Relaxed surfaces of AlAs (P63/mmc)

Miller indices refer to the conventional cell with roughly a = 3.8 Å, c = 6.0 Å. A slab's termination, or an adsorbate's site, needn't be the most stable one. Unless it was free, the lattice is the bulk crystal's, which may come from another functional.

A (10-11) slab (24 Al and 24 As atoms), relaxed in r2SCAN+rVV10 with the first 22 atoms held:
48
Lattice="6.9866 0 0 -2.0134 7.2259 0 0 0 30.9889" pbc="T T F"
As 0.71 2.145 12.413
As -0.297 5.757 12.413
Al 5.446 3.464 12.65
Al 4.44 7.077 12.65
As 4.203 1.171 12.887
As 3.196 4.784 12.887
Al 1.953 0.544 14.072
Al 0.946 4.157 14.072
As 5.683 3.53 15.257
As 4.676 7.143 15.257
Al 4.44 1.237 15.494
Al 3.433 4.85 15.494
As 2.19 2.557 15.731
As 1.183 6.17 15.731
Al -0.06 1.93 16.917
Al -1.067 5.543 16.917
As 4.676 1.303 18.102
As 3.67 4.916 18.102
Al 2.426 2.623 18.339
Al 1.42 6.236 18.339
As 1.183 0.33 18.576
As 0.176 3.943 18.576
As 6.367 1.745 6.598
As -1.417 5.475 6.879
Al 0.835 0.398 7.938
Al -0.22 3.678 7.936
Al 5.115 1.384 8.662
Al 3.937 5.043 8.669
As 1.685 4.334 9.337
As 2.819 0.786 9.382
Al -0.422 5.703 9.905
As 5.164 3.42 10.081
As 4.294 7.016 10.105
Al 2.655 2.707 11.034
Al 1.954 6.386 11.276
Al 3.905 6.927 19.713
Al 5.218 3.38 19.955
As 2.709 2.667 20.908
As 1.565 6.297 20.884
Al 1.308 0.384 21.084
As 5.054 5.301 21.607
As 6.188 1.753 21.652
Al 3.936 1.044 22.32
Al 2.758 4.703 22.327
Al 1.106 2.409 23.053
Al 0.051 5.689 23.051
As 2.303 0.612 24.11
As 1.505 4.342 24.391

A (10-14) slab (16 Al and 16 As atoms), relaxed in r2SCAN+rVV10 with the first 12 atoms held:
32
Lattice="3.7506 0 0 0 14.2671 0 0 0 25.5506" pbc="T T F"
Al 1.875 5.393 10.986
Al 1.875 12.527 10.986
As 1.875 7.974 11.433
As 0 14.122 11.881
Al 0 2.435 12.328
Al 0 9.569 12.328
As 0 5.016 12.775
As 1.875 11.164 13.223
Al 1.875 6.611 13.67
Al 1.875 13.745 13.67
As 1.875 2.058 14.117
As 0 8.206 14.565
As 1.875 12.985 6.622
Al 0 0.058 7.212
As 0 2.481 7.414
Al 1.875 3.853 8.386
Al 1.875 11.579 8.585
As 0 5.592 9.064
As 0 10.34 9.432
Al 0 1.342 9.757
Al 0 7.939 9.756
As 1.875 2.778 10.647
Al 0 10.736 15.205
As 0 13.276 15.305
Al 0 4.704 15.395
As 0 2.328 16.082
Al 1.875 8.057 16.187
Al 1.875 0.431 16.459
As 1.875 5.647 16.533
As 1.875 10.356 17.026
Al 0 12.307 17.681
As 1.875 13.611 18.648

A (10-14) slab (24 Al and 24 As atoms), relaxed in r2SCAN+rVV10 with the first 12 atoms held:
48
Lattice="3.7506 0 0 0 14.2671 0 0 0 30.9185" pbc="T T F"
Al 1.875 6.611 13.67
Al 1.875 13.745 13.67
As 1.875 2.058 14.117
As 0 8.206 14.565
Al 0 3.653 15.012
Al 0 10.787 15.012
As 0 13.367 15.459
As 1.875 5.248 15.907
Al 1.875 0.695 16.354
Al 1.875 7.829 16.354
As 1.875 10.41 16.801
As 0 2.29 17.249
As 1.875 12.985 6.766
Al 0 0.095 7.182
As 0 2.53 7.293
Al 1.875 3.889 8.318
Al 1.875 11.628 8.786
As 0 5.597 8.9
As 0 10.237 9.347
Al 0 1.598 9.651
Al 0 7.859 9.745
As 1.875 2.85 10.631
Al 1.875 5.366 10.881
Al 1.875 12.742 11.071
As 1.875 7.901 11.413
As 0 14.263 11.606
Al 0 9.795 11.923
Al 0 2.479 12.439
As 0 5.024 12.751
As 1.875 11.153 13.024
Al 0 4.952 17.631
Al 0 12.044 17.754
As 0 7.389 18.451
As 1.875 13.523 18.594
Al 1.875 1.771 19.024
Al 1.875 9.021 18.979
As 1.875 4.264 19.587
As 0 10.612 19.897
As 0 1.284 20.738
Al 0 13.061 20.671
Al 0 7.144 21.014
As 0 4.653 21.327
Al 1.875 10.369 21.56
Al 1.875 2.532 21.915
As 1.875 8.035 22.192
As 1.875 12.655 22.446
Al 0 0.333 23.144
As 1.875 1.621 24.155
